Relaxed structures from a DFT study of interstitial H near the interface of SiO2 on Si0.75Ge0.25(110) strained to Si

They can include metastable forms and reference structures, such as a clean host or a free molecule. Learned potentials proposed many of the starting structures, and made any amorphous part.

A periodic cell (Ge24H7O73Si128, charge -1), relaxed in r2SCAN:
232
Lattice="10.8886 0 0 0 11.5491 0 -0.1192 0.8476 31.2664" pbc="T T T"
H 0.069 5.424 0.303
Si 1.2 4.375 0.497
Si 1.529 0.434 0.62
Si 7.959 2.198 0.664
Si 2.789 2.427 0.75
Si 2.852 6.066 0.721
Si 8.011 6.111 0.654
Si 1.516 7.967 0.652
Si 2.73 9.972 0.724
Si 8.061 9.981 0.804
Si 6.624 0.277 0.88
Si 6.713 4.174 0.856
Si 6.727 8.056 0.856
Si 0.013 0.33 2.494
Si 9.511 2.232 2.503
Si 9.517 6.03 2.502
Si 0.036 4.135 2.589
Ge 0.024 7.972 2.553
Si 9.545 9.952 2.614
Si 4.008 2.234 2.738
Si 4.039 6.075 2.727
Si 4.001 9.946 2.704
Si 5.33 0.307 2.802
Ge 5.409 4.146 2.821
Ge 5.398 8.027 2.808
Si 1.245 0.298 4.537
Si 8.156 2.216 4.486
Si 8.202 6.08 4.508
Si 6.777 0.319 4.63
Ge 2.633 2.22 4.647
Si 1.289 4.165 4.581
Si 2.669 6.063 4.617
Si 1.301 7.964 4.603
Ge 2.645 9.924 4.64
Ge 8.185 9.935 4.597
Si 6.863 4.159 4.669
Si 6.825 7.978 4.687
Si 10.857 0.267 6.507
Ge 9.47 2.19 6.494
Si 4.082 6.064 6.513
Si 9.497 6.108 6.48
Si -0.025 7.999 6.547
Si 5.458 0.27 6.575
Ge 4.082 2.22 6.596
Ge -0.019 4.171 6.558
Si 5.47 4.162 6.56
Si 5.431 7.995 6.582
Si 4.075 9.917 6.572
Si 9.514 9.912 6.576
Ge 8.122 6.077 8.431
Ge 1.344 0.283 8.473
Si 6.793 0.275 8.499
Si 2.703 2.234 8.537
Si 8.125 2.201 8.476
Si 1.335 4.12 8.524
Si 6.774 4.115 8.497
Ge 2.716 6.064 8.481
Si 1.334 8.009 8.478
Si 6.748 8.021 8.533
Si 2.733 9.888 8.508
Si 8.15 9.911 8.498
Si 9.485 2.195 10.402
Si -0.015 4.093 10.44
Si 4.075 6.095 10.434
Ge 9.54 6.069 10.405
Si 0.016 8.025 10.433
Si 9.514 9.907 10.414
Si -0.035 11.829 10.44
Ge 5.403 11.822 10.45
Si 4.01 2.209 10.471
Ge 5.415 4.132 10.461
Si 5.428 7.997 10.486
Si 4.032 9.871 10.475
Si 8.128 2.194 12.326
Si 2.677 2.191 12.402
Si 1.316 4.104 12.373
Si 6.777 4.097 12.417
Ge 2.675 6.067 12.356
Ge 8.13 6.056 12.387
Si 1.306 8.022 12.408
Si 6.741 7.996 12.443
Si 2.704 9.903 12.422
Ge 8.16 9.902 12.383
Si 1.341 11.809 12.363
Si 6.771 11.836 12.404
Si 4.051 2.168 14.313
Ge 9.515 2.215 14.256
Si 5.421 4.07 14.337
Si 0.003 4.15 14.311
Ge 4.097 6.064 14.333
Si 9.524 6.062 14.307
Si 5.415 11.823 14.324
Si -0.032 7.979 14.353
Si 5.421 8.032 14.402
Si 4.026 9.919 14.393
Si 9.482 9.864 14.369
Ge 0.012 11.78 14.352
Si 1.451 4.092 16.165
Ge 8.074 6.052 16.194
Si 2.769 2.159 16.27
Ge 8.194 2.187 16.272
Si 6.735 4.088 16.275
Si 2.723 6.027 16.262
Si 8.077 9.901 16.253
Si 1.339 11.841 16.347
Si 6.751 11.82 16.253
Ge 1.304 7.965 16.359
Si 6.687 8.014 16.396
Si 2.703 9.917 16.38
Si 9.516 5.935 18.043
Si 0.181 4.182 18.077
Si 4.107 2.171 18.22
Si 9.654 2.316 18.182
Si 5.434 4.104 18.243
Si 4.021 5.983 18.201
Si 10.673 7.962 18.25
Si 9.404 9.945 18.162
Si 5.441 11.784 18.202
Si -0.051 11.798 18.274
Si 5.281 7.933 18.373
Si 3.992 9.962 18.382
O 8.578 5.513 19.338
H 3.189 2.156 19.399
O 8.606 2.752 19.381
O 1.029 4.324 19.503
O 8.486 10.035 19.536
O 6.426 11.712 19.523
O 6.371 4.111 19.61
O 3.08 5.989 19.554
O 0.841 11.571 19.641
O 6.072 7.643 19.813
O 3.121 10.267 19.763
Si 7.955 4.136 19.928
Si 1.903 5.328 20.434
Si 7.407 10.819 20.44
Si 0.275 7.913 20.535
Si 1.768 10.638 20.591
O 1 6.534 21.022
O 1.077 9.24 21.011
H 9.836 7.952 21.176
Si 6.087 8.168 21.339
O 6.614 9.699 21.298
O 8.303 4.155 21.477
O 8.105 11.846 21.467
O 2.52 4.499 21.662
O 4.612 8.193 22.022
O 1.969 11.456 21.959
O 6.982 7.203 22.305
O 4.989 3.979 22.528
O 3.138 2.086 22.571
Si 3.396 3.677 22.715
Si 7.731 0.821 22.949
O 6.667 2.028 22.924
Si 8.767 4.62 22.932
O 9.208 6.184 23.015
Si 2.12 0.975 23.162
O 10.009 3.724 23.415
Si 6.134 3.416 23.545
Si 8.105 7.283 23.492
O 0.757 1.705 23.648
Si 4.434 8.323 23.631
O 8.403 8.881 23.647
O 9.091 1.251 23.67
O 7.408 4.383 23.8
O 7.023 11.182 23.755
O 3.18 9.253 23.995
Si 10.228 2.285 24.136
O 2.991 4.044 24.246
O 4.121 6.848 24.241
O 5.806 8.945 24.252
Si 7.22 9.733 24.402
O 2.725 11.763 24.459
O 0.8 10.112 24.884
O 5.408 3.25 24.986
O 7.827 6.861 25.048
Si 2.406 10.266 25
H 0.342 9.288 25.061
Si 3.963 3.754 25.524
O 10.038 2.507 25.728
Si 3.619 6.644 25.777
O 2.01 6.858 25.901
O 7.6 9.958 25.954
O 10.294 7.162 26.109
O 9.058 4.886 26.319
O 4.059 5.176 26.302
Si 8.812 6.485 26.289
O 3.375 2.568 26.425
O 2.921 10.019 26.518
H 6.581 12.242 26.485
O 4.363 7.8 26.61
Si 9.432 3.424 26.919
Si 0.792 7.029 26.955
Si 6.77 10.89 27.011
Si 4.085 9.228 27.323
O 5.359 10.185 27.261
O 8.106 2.816 27.634
O 8.141 7.068 27.634
O 1.42 1.324 27.741
O 1.023 8.353 27.837
Si 2.71 2.282 27.862
O 0.757 5.82 27.993
O 10.526 3.518 28.091
O 2.248 3.717 28.44
O 7.529 10.938 28.43
O 9.913 12.076 28.553
Si 0.814 4.4 28.746
O 9.726 9.48 28.72
O 3.762 1.544 28.846
O 7.459 4.987 28.943
O 3.833 8.842 28.876
Si 0.596 12.167 28.939
Si 7.459 3.387 29.015
Si 7.446 6.585 29.011
Si 0.411 9.233 29.037
O 5.916 2.94 29.107
O 5.921 7.14 29.089
O 1.175 10.659 29.065
Si 8.976 10.866 29.102
Si 4.763 2.183 29.949
Si 4.768 7.967 29.886
O 8.31 2.917 30.324
O 0.606 4.517 30.311
O 8.322 7.053 30.3
O 0.735 1.369 30.361
O 0.569 8.589 30.498
O 3.805 6.957 30.702
O 8.863 10.96 30.704
O 5.481 1.034 30.834
O 3.908 3.184 30.878
O 5.529 9 30.869
H 3.576 10.808 30.865
H 5.627 5.051 31

A periodic cell (Ge24H7O73Si128, net moment 1 μB), relaxed in r2SCAN:
232
Lattice="10.8886 0 0 0 11.5491 0 -0.1192 0.8476 31.2664" pbc="T T T"
H 10.812 5.639 0.109
Si 0.971 4.623 0.44
Si 1.478 0.406 0.607
Si 7.931 2.18 0.643
Si 7.969 6.105 0.646
Si 2.851 6.066 0.689
Si 1.497 7.981 0.658
Si 2.739 9.972 0.726
Si 2.922 2.251 0.811
Si 6.69 4.159 0.839
Si 6.7 8.054 0.842
Si 8.066 9.958 0.784
Si 6.625 0.243 0.855
Si 10.878 0.325 2.497
Si 9.464 2.209 2.485
Si 10.847 4.129 2.546
Si 9.46 6.048 2.518
Ge 0.009 7.965 2.561
Si 9.527 9.939 2.608
Si 4.021 6.054 2.711
Si 3.991 9.939 2.711
Si 5.362 0.267 2.799
Si 4.076 2.214 2.807
Ge 5.425 4.153 2.824
Ge 5.382 8.014 2.795
Si 1.232 0.288 4.534
Si 8.146 2.211 4.492
Si 1.283 4.167 4.519
Si 8.179 6.087 4.531
Si 6.783 0.306 4.64
Ge 2.616 2.211 4.647
Si 2.66 6.063 4.604
Si 1.29 7.961 4.605
Ge 2.635 9.919 4.643
Ge 8.181 9.92 4.601
Si 6.858 4.157 4.683
Si 6.798 7.978 4.686
Si 10.847 0.26 6.507
Ge 9.464 2.184 6.494
Ge -0.026 4.166 6.515
Si 4.071 6.059 6.508
Si 9.493 6.106 6.484
Si 5.448 0.267 6.574
Ge 4.07 2.219 6.599
Si 5.458 4.159 6.566
Si 5.415 7.993 6.585
Si 10.862 7.994 6.554
Si 4.064 9.916 6.576
Si 9.509 9.902 6.579
Ge 8.117 6.073 8.436
Ge 1.335 0.279 8.475
Si 6.786 0.274 8.498
Si 2.694 2.23 8.539
Si 8.119 2.199 8.476
Si 1.329 4.118 8.495
Si 6.768 4.112 8.501
Ge 2.711 6.061 8.479
Si 1.332 8.006 8.483
Si 6.742 8.017 8.531
Si 2.726 9.887 8.513
Si 8.142 9.908 8.498
Si 9.482 2.195 10.4
Si -0.018 4.093 10.421
Si 4.073 6.092 10.434
Ge 9.537 6.068 10.408
Si 0.011 8.024 10.436
Si 9.509 9.906 10.415
Si 10.847 11.827 10.442
Si 4.007 2.207 10.471
Ge 5.412 4.13 10.466
Si 5.425 7.994 10.486
Si 4.031 9.87 10.476
Ge 5.401 11.821 10.452
Si 8.129 2.195 12.327
Si 2.676 2.19 12.402
Si 1.316 4.104 12.36
Si 6.777 4.096 12.421
Ge 2.674 6.067 12.356
Ge 8.129 6.055 12.391
Si 1.306 8.022 12.41
Si 6.74 7.996 12.442
Si 2.704 9.903 12.424
Ge 8.159 9.901 12.386
Si 1.34 11.809 12.363
Si 6.773 11.837 12.406
Si 4.053 2.169 14.312
Ge 9.518 2.216 14.257
Si 5.423 4.071 14.341
Si 0.006 4.15 14.304
Ge 4.099 6.065 14.333
Si 9.528 6.063 14.308
Si 5.417 11.824 14.328
Si -0.03 7.98 14.356
Si 5.423 8.033 14.402
Si 4.029 9.92 14.394
Si 9.485 9.865 14.371
Ge 0.014 11.781 14.353
Si 1.456 4.093 16.16
Ge 8.078 6.052 16.195
Si 2.774 2.16 16.272
Ge 8.198 2.189 16.273
Si 6.738 4.089 16.278
Si 2.727 6.029 16.264
Si 8.08 9.903 16.256
Si 1.345 11.842 16.347
Si 6.755 11.822 16.259
Ge 1.309 7.967 16.362
Si 6.692 8.015 16.395
Si 2.709 9.919 16.382
Si 9.521 5.937 18.046
Si 0.187 4.186 18.076
Si 4.113 2.173 18.224
Si 9.661 2.318 18.183
Si 4.028 5.986 18.204
Si 9.408 9.949 18.165
Si 5.451 11.788 18.215
Si 5.439 4.106 18.25
Si 10.676 7.965 18.252
Si -0.046 11.8 18.274
Si 5.289 7.935 18.375
Si 4.002 9.965 18.385
O 8.583 5.513 19.338
H 3.189 2.158 19.399
O 8.611 2.752 19.381
O 1.04 4.329 19.497
O 8.495 10.041 19.541
O 6.437 11.718 19.536
O 6.378 4.111 19.616
O 3.085 5.998 19.555
O 0.85 11.572 19.639
O 6.085 7.649 19.813
O 3.127 10.264 19.763
Si 7.963 4.136 19.931
Si 1.909 5.335 20.432
Si 0.279 7.917 20.538
Si 7.42 10.823 20.452
Si 1.775 10.64 20.59
O 1.002 6.536 21.024
O 1.082 9.244 21.016
H 9.84 7.959 21.179
Si 6.098 8.17 21.34
O 6.626 9.701 21.308
O 8.319 4.153 21.48
O 8.126 11.843 21.485
O 2.527 4.507 21.662
O 4.621 8.19 22.021
O 1.98 11.461 21.956
O 6.99 7.205 22.311
O 4.999 3.985 22.53
O 3.145 2.096 22.574
Si 3.405 3.687 22.713
O 6.68 2.031 22.919
Si 8.776 4.623 22.934
Si 7.744 0.825 22.962
O 9.22 6.187 23.018
Si 2.127 0.982 23.156
O 10.015 3.731 23.434
Si 6.146 3.417 23.541
Si 8.116 7.284 23.493
O 0.761 1.707 23.645
Si 4.436 8.324 23.627
O 9.089 1.264 23.711
O 8.408 8.883 23.655
O 7.416 4.389 23.802
O 7.029 11.188 23.768
O 3.179 9.253 23.987
Si 10.243 2.292 24.149
O 3.006 4.058 24.248
O 4.116 6.852 24.245
O 5.805 8.946 24.257
Si 7.22 9.733 24.403
O 2.73 11.771 24.457
O 0.8 10.115 24.879
O 5.421 3.239 24.984
H 0.355 9.269 24.971
Si 2.405 10.271 24.984
O 7.852 6.862 25.055
Si 3.983 3.761 25.516
O 10.096 2.521 25.753
Si 3.636 6.639 25.784
O 2.025 6.815 25.948
O 7.595 9.953 25.961
O 10.316 7.149 26.155
O 9.079 4.887 26.34
O 4.098 5.176 26.306
Si 8.826 6.484 26.297
O 3.378 2.588 26.428
O 2.919 10.025 26.506
H 6.587 12.248 26.489
O 4.371 7.806 26.613
Si 9.466 3.43 26.932
Si 0.813 7.023 26.997
Si 6.767 10.892 27.007
Si 4.082 9.238 27.309
O 5.352 10.199 27.273
O 8.137 2.811 27.634
O 8.139 7.06 27.64
O 1.407 1.352 27.732
Si 2.712 2.289 27.853
O 1.054 8.364 27.851
O 10.532 3.547 28.143
O 0.775 5.853 28.098
O 7.525 10.935 28.433
O 2.263 3.712 28.479
O 9.903 12.086 28.548
O 9.739 9.487 28.698
O 3.755 1.521 28.829
Si 0.839 4.405 28.791
O 7.428 4.976 28.948
O 3.818 8.851 28.864
Si 0.586 12.184 28.921
Si 7.471 3.376 29.001
Si 7.433 6.576 29.004
Si 0.423 9.256 29.025
O 5.936 2.893 29.09
O 5.913 7.14 29.09
O 1.179 10.685 29.064
Si 8.976 10.864 29.087
Si 4.79 2.12 29.913
Si 4.749 7.968 29.862
O 0.722 1.391 30.35
O 8.32 2.92 30.319
O 8.31 7.036 30.301
O 0.689 4.484 30.391
O 0.567 8.629 30.498
O 3.772 6.946 30.663
O 8.879 10.941 30.695
O 5.488 0.968 30.805
H 3.561 10.815 30.849
O 3.952 3.113 30.89
O 5.484 8.992 30.874
H 5.586 5.046 30.998

A periodic cell (Ge24H7O73Si128, net moment 1 μB), relaxed in r2SCAN:
232
Lattice="10.8886 0 0 0 11.5491 0 -0.1192 0.8476 31.2664" pbc="T T T"
Si 1.476 4.093 0.589
Si 1.517 0.325 0.654
Si 7.966 2.168 0.674
Si 2.83 6.027 0.724
Si 1.455 7.898 0.698
Si 2.9 2.223 0.821
Si 6.772 7.968 0.833
Si 2.738 9.873 0.751
Si 8.059 9.93 0.806
Si 6.642 0.234 0.872
Si 6.76 4.169 0.876
Si 8.086 6.058 0.935
Si 0.013 0.293 2.533
Si 9.51 2.197 2.503
Si 0.029 4.109 2.527
Ge 0.012 7.958 2.622
Si 9.528 9.923 2.633
Si 4.046 6.04 2.728
Si 9.535 6.012 2.706
Si 4.004 9.896 2.733
Si 5.35 0.249 2.799
Si 4.055 2.186 2.829
Ge 5.429 4.119 2.825
Ge 5.419 7.988 2.774
Si 8.162 2.189 4.5
Si 1.306 4.149 4.539
Si 1.245 0.263 4.572
Si 6.785 0.287 4.638
Si 2.68 6.045 4.622
Si 1.314 7.948 4.646
Ge 8.181 9.9 4.622
Ge 2.624 2.188 4.688
Si 6.86 4.126 4.697
Si 8.21 6.042 4.653
Si 6.823 7.941 4.686
Ge 2.658 9.901 4.675
Si 10.851 0.238 6.533
Ge 9.472 2.166 6.507
Ge -0.015 4.146 6.535
Si 4.085 6.04 6.527
Si 5.463 0.252 6.586
Ge 4.081 2.198 6.631
Si 5.468 4.137 6.585
Si 9.505 6.084 6.587
Si -0.02 7.977 6.586
Si 5.435 7.97 6.587
Si 4.087 9.897 6.599
Si 9.512 9.883 6.599
Ge 1.341 0.262 8.495
Si 6.795 0.26 8.512
Si 8.125 2.186 8.488
Si 1.338 4.101 8.513
Si 6.772 4.096 8.524
Ge 2.715 6.047 8.492
Ge 8.12 6.055 8.511
Si 1.34 7.995 8.508
Si 6.748 8.001 8.544
Si 2.737 9.873 8.53
Si 8.146 9.892 8.517
Si 2.699 2.213 8.564
Si 9.486 2.184 10.409
Si -0.015 4.082 10.437
Si 4.073 6.081 10.446
Si 9.511 9.894 10.433
Si 4.008 2.194 10.494
Ge 5.409 4.118 10.483
Ge 9.542 6.057 10.466
Si 0.014 8.014 10.46
Si 5.424 7.984 10.492
Si 4.033 9.86 10.493
Si -0.04 11.815 10.457
Ge 5.403 11.81 10.462
Si 8.123 2.189 12.327
Si 2.672 2.182 12.419
Si 1.316 4.098 12.374
Si 6.774 4.09 12.435
Ge 8.126 6.048 12.434
Ge 2.671 6.061 12.366
Si 1.303 8.015 12.431
Si 6.738 7.988 12.445
Si 2.7 9.897 12.436
Ge 8.155 9.895 12.401
Si 1.338 11.801 12.376
Si 6.77 11.83 12.415
Ge 9.513 2.214 14.247
Si 4.048 2.167 14.325
Si -0.003 4.149 14.312
Ge 4.091 6.062 14.342
Si 5.41 11.822 14.332
Si 5.416 4.068 14.352
Si 9.519 6.059 14.351
Si -0.039 7.977 14.374
Si 5.415 8.03 14.395
Si 4.023 9.917 14.402
Si 9.478 9.863 14.388
Ge 0.004 11.779 14.358
Si 1.44 4.093 16.169
Ge 8.064 6.049 16.238
Si 2.762 2.165 16.277
Ge 8.196 2.189 16.257
Si 6.729 4.084 16.289
Si 2.709 6.028 16.266
Si 8.069 9.908 16.27
Si 1.338 11.846 16.345
Si 6.749 11.828 16.257
Ge 1.294 7.969 16.379
Si 6.682 8.019 16.38
Si 2.693 9.924 16.381
Si 0.177 4.186 18.089
Si 9.5 5.927 18.096
Si 4.093 2.184 18.229
Si 9.658 2.309 18.162
Si 4.014 5.995 18.198
Si 9.397 9.963 18.182
Si 5.44 11.81 18.206
Si 5.422 4.111 18.255
Si 5.256 7.96 18.323
Si 10.649 7.967 18.265
Si -0.042 11.801 18.272
Si 3.987 9.989 18.372
O 8.563 2.714 19.326
H 3.175 2.159 19.408
O 8.6 5.472 19.411
O 1.039 4.333 19.506
O 6.429 11.759 19.525
O 6.359 4.112 19.623
O 3.075 6.018 19.552
O 8.508 10.104 19.57
O 0.845 11.581 19.646
O 6.076 7.702 19.747
O 3.126 10.279 19.763
Si 7.944 4.082 19.936
Si 1.903 5.352 20.432
Si 0.275 7.932 20.538
Si 7.405 10.877 20.457
Si 1.775 10.649 20.593
O 0.993 6.551 21.024
O 1.089 9.251 21.02
H 9.841 7.992 21.189
Si 6.089 8.206 21.273
O 6.598 9.742 21.283
O 8.293 3.978 21.487
O 8.07 11.903 21.513
O 2.527 4.541 21.668
O 4.629 8.194 21.992
O 1.978 11.456 21.968
O 7.021 7.212 22.165
O 3.089 2.119 22.56
O 4.972 3.976 22.573
Si 3.373 3.701 22.726
O 9.223 6.112 22.834
Si 8.757 4.551 22.903
Si 7.696 0.818 23.016
O 6.582 1.977 23.057
Si 2.103 0.989 23.159
Si 8.168 7.256 23.311
O 10 3.711 23.477
Si 6.099 3.412 23.607
Si 4.47 8.322 23.601
O 8.468 8.849 23.554
O 0.718 1.668 23.657
O 9.034 1.27 23.773
O 7.404 4.352 23.795
O 7.043 11.119 23.777
O 3.278 9.319 24.003
Si 10.219 2.271 24.193
O 4.074 6.864 24.207
O 5.881 8.848 24.217
O 2.946 4.06 24.256
Si 7.283 9.653 24.363
O 2.739 11.817 24.468
H 0.474 9.218 24.684
O 7.885 6.783 24.84
O 0.849 10.087 24.837
Si 2.447 10.307 24.981
O 5.361 3.32 25.058
Si 3.899 3.821 25.553
Si 3.549 6.704 25.736
O 10.115 2.495 25.805
O 1.937 6.94 25.829
O 7.659 9.854 25.927
Si 8.761 6.436 26.145
O 10.216 7.186 26.18
O 9.105 4.864 26.274
O 3.964 5.252 26.315
H 6.72 12.19 26.417
O 3.27 2.703 26.514
O 2.911 10.096 26.526
O 4.297 7.853 26.572
Si 0.761 7.058 26.934
Si 6.83 10.83 26.944
Si 9.474 3.44 26.953
O 5.383 10.195 27.181
O 7.792 6.962 27.31
Si 4.08 9.281 27.294
O 8.127 2.863 27.66
O 1.419 1.347 27.825
O 0.832 5.822 27.947
O 1.024 8.356 27.854
Si 2.682 2.341 27.96
O 10.499 3.601 28.199
O 7.544 10.864 28.396
O 9.916 12.046 28.554
O 2.192 3.697 28.706
Si 0.79 4.494 28.844
Si 7.277 6.598 28.78
O 9.727 9.44 28.764
O 3.797 1.584 28.856
O 3.854 8.906 28.859
O 7.562 5.044 29.049
O 5.719 6.968 28.98
Si 0.586 12.159 28.986
O 5.955 3.004 29.146
Si 7.507 3.433 29.05
Si 0.435 9.213 29.07
O 1.163 10.649 29.138
Si 8.967 10.855 29.104
H 8.791 8.145 29.413
O 8.194 7.473 29.799
Si 4.715 7.92 29.833
Si 4.833 2.17 29.95
O 8.349 2.909 30.344
O 0.687 1.347 30.422
O 0.539 4.852 30.401
O 0.535 8.52 30.519
O 3.689 6.979 30.653
O 8.857 10.941 30.702
O 5.551 0.984 30.781
O 5.605 8.832 30.822
H 3.584 10.709 30.89
O 4.001 3.119 30.961
H 5.682 5.139 31.018

A periodic cell (Ge24H7O73Si128, charge +1), relaxed in r2SCAN:
232
Lattice="10.8886 0 0 0 11.5491 0 -0.1192 0.8476 31.2664" pbc="T T T"
Si 8.494 5.448 0.44
Si 1.505 0.311 0.598
Si 1.505 4.059 0.556
Si 1.45 7.88 0.621
Si 7.961 2.059 0.657
Si 2.827 6.005 0.685
Si 2.725 9.856 0.677
Si 8.177 9.937 0.747
Si 6.608 0.147 0.849
Si 2.915 2.179 0.789
Si 6.591 8.246 0.77
Si 6.695 4.025 0.864
Si 0.026 0.284 2.492
Si 9.505 2.176 2.478
Si 0.014 4.108 2.473
Si 9.49 6.043 2.513
Ge 0.043 7.933 2.564
Si 9.564 9.9 2.622
Si 4.004 5.991 2.703
Si 3.984 9.872 2.667
Si 5.355 0.2 2.788
Si 4.06 2.147 2.796
Ge 5.419 4.093 2.823
Ge 5.397 7.917 2.771
Si 1.258 0.235 4.528
Si 8.167 2.167 4.475
Si 1.29 4.124 4.495
Si 8.2 6.025 4.517
Si 6.792 0.263 4.622
Si 2.673 6.014 4.615
Si 1.305 7.911 4.617
Ge 2.666 9.854 4.636
Ge 8.19 9.882 4.592
Ge 2.627 2.164 4.651
Si 6.863 4.105 4.675
Si 6.832 7.927 4.659
Si -0.022 0.212 6.501
Ge 9.479 2.14 6.483
Ge -0.012 4.123 6.501
Si 4.086 6.018 6.512
Si 9.504 6.061 6.478
Si 5.463 0.234 6.564
Ge 4.082 2.183 6.602
Si 5.475 4.12 6.567
Si -0.02 7.952 6.555
Si 5.433 7.951 6.561
Si 4.087 9.877 6.571
Si 9.52 9.862 6.574
Ge 8.13 6.039 8.432
Ge 1.347 0.247 8.473
Si 6.797 0.245 8.493
Si 2.704 2.199 8.539
Si 8.135 2.166 8.472
Si 1.34 4.087 8.487
Si 6.782 4.079 8.501
Ge 2.722 6.03 8.48
Si 1.343 7.976 8.483
Si 6.757 7.984 8.515
Si 2.739 9.855 8.506
Si 8.151 9.877 8.493
Si 9.494 2.171 10.4
Si -0.008 4.071 10.414
Ge 9.548 6.046 10.407
Si 4.084 6.068 10.434
Si 0.021 8.002 10.436
Si 9.517 9.883 10.413
Si -0.032 11.803 10.44
Ge 5.411 11.799 10.449
Si 4.017 2.184 10.472
Ge 5.423 4.106 10.466
Si 5.435 7.971 10.473
Si 4.041 9.847 10.472
Si 8.138 2.18 12.329
Si 2.682 2.175 12.4
Si 1.324 4.09 12.355
Si 6.787 4.082 12.421
Ge 8.137 6.042 12.39
Ge 2.682 6.053 12.356
Si 1.314 8.008 12.411
Si 6.749 7.982 12.434
Si 2.712 9.889 12.421
Ge 8.166 9.887 12.387
Si 1.348 11.794 12.362
Si 6.782 11.823 12.405
Si 4.06 2.165 14.31
Ge 9.524 2.211 14.262
Si 0.012 4.145 14.3
Si 5.428 4.066 14.339
Ge 4.106 6.06 14.334
Si 9.534 6.057 14.311
Si 5.422 11.819 14.326
Si -0.023 7.974 14.359
Si 5.429 8.028 14.395
Si 4.035 9.914 14.393
Si 9.491 9.859 14.376
Ge 0.02 11.775 14.353
Si 1.463 4.097 16.156
Ge 8.079 6.054 16.197
Si 2.781 2.165 16.269
Ge 8.2 2.192 16.28
Si 6.74 4.091 16.279
Si 2.734 6.033 16.266
Si 8.082 9.908 16.26
Si 1.356 11.846 16.342
Si 6.756 11.825 16.259
Ge 1.314 7.971 16.367
Si 6.695 8.019 16.392
Si 2.716 9.922 16.383
Si 9.522 5.95 18.049
Si 0.188 4.2 18.068
Si 4.114 2.182 18.224
Si 9.666 2.332 18.189
Si 4.037 5.998 18.209
Si 9.413 9.972 18.171
Si 5.454 11.8 18.22
Si 5.443 4.113 18.255
Si 10.672 7.981 18.252
Si -0.036 11.817 18.268
Si 5.294 7.95 18.376
Si 4.003 9.977 18.392
O 8.593 5.522 19.348
H 3.184 2.167 19.394
O 8.633 2.767 19.402
O 1.042 4.349 19.487
O 6.444 11.744 19.538
O 6.389 4.115 19.614
O 3.085 6.021 19.552
O 8.524 10.099 19.559
O 0.852 11.59 19.637
O 6.104 7.684 19.811
O 3.123 10.277 19.768
Si 7.971 4.148 19.943
Si 1.904 5.357 20.424
Si 0.274 7.936 20.537
Si 7.434 10.869 20.465
Si 1.771 10.658 20.594
O 0.999 6.557 21.019
O 1.072 9.265 21.024
H 9.835 7.973 21.181
Si 6.103 8.213 21.334
O 6.655 9.734 21.318
O 8.302 4.176 21.5
O 8.11 11.901 21.509
O 2.516 4.529 21.655
O 4.614 8.26 21.99
O 1.965 11.481 21.963
O 6.962 7.24 22.33
O 3.128 2.122 22.574
O 4.977 4.018 22.554
Si 3.383 3.713 22.714
Si 7.726 0.87 22.991
O 6.642 2.059 22.972
Si 8.752 4.65 22.954
O 9.187 6.217 23.051
Si 2.107 1.013 23.154
O 9.999 3.774 23.463
Si 8.078 7.308 23.52
O 0.74 1.737 23.645
Si 6.113 3.454 23.577
Si 4.422 8.375 23.594
O 8.39 8.903 23.696
O 9.062 1.318 23.754
O 7.394 4.415 23.828
O 7.03 11.222 23.794
O 3.158 9.291 23.972
Si 10.234 2.335 24.17
O 2.957 4.084 24.244
O 4.115 6.893 24.197
O 5.777 8.996 24.25
Si 7.197 9.765 24.42
O 2.707 11.812 24.466
H 0.387 9.285 24.586
O 0.777 10.106 24.888
O 5.372 3.308 25.022
Si 2.38 10.305 24.967
O 7.792 6.882 25.083
Si 3.921 3.826 25.526
Si 3.589 6.713 25.721
O 10.12 2.572 25.783
O 1.981 6.962 25.816
O 7.53 9.971 25.991
O 10.258 7.191 26.151
O 4 5.255 26.296
Si 8.781 6.514 26.313
O 9.057 4.923 26.375
H 6.505 0.719 26.507
O 3.306 2.685 26.475
O 2.884 10.085 26.501
O 4.33 7.867 26.566
Si 0.796 7.058 26.908
Si 9.476 3.473 26.958
Si 6.708 10.917 27.029
Si 4.026 9.273 27.297
O 5.309 10.217 27.362
O 8.14 2.856 27.657
O 8.1 7.075 27.676
O 1.438 1.312 27.768
Si 2.707 2.296 27.903
O 0.888 5.793 27.889
O 1.02 8.333 27.865
O 10.516 3.594 28.2
O 7.502 10.982 28.442
O 9.919 12.076 28.496
O 2.232 3.651 28.66
O 9.691 9.471 28.683
O 3.804 1.517 28.811
Si 0.844 4.47 28.788
O 3.73 8.829 28.845
Si 0.587 12.148 28.931
Si 7.5 3.397 29.038
Si 7.33 6.609 29.006
O 5.774 7.055 28.965
Si 0.365 9.206 29.032
Si 8.971 10.878 29.036
O 5.961 2.929 29.128
O 7.507 5.011 29.085
O 1.131 10.631 29.132
Si 4.674 7.913 29.782
Si 4.831 2.094 29.91
O 8.339 2.86 30.335
O 0.631 4.835 30.349
O 0.7 1.352 30.367
O 7.968 7.255 30.389
O 0.457 8.516 30.497
O 3.761 6.927 30.671
O 8.93 10.987 30.657
O 5.538 0.901 30.756
O 5.529 8.918 30.753
H 3.57 10.715 30.817
O 4.007 3.045 30.927
H 5.643 5.012 30.989
H 9.445 5.409 31.194
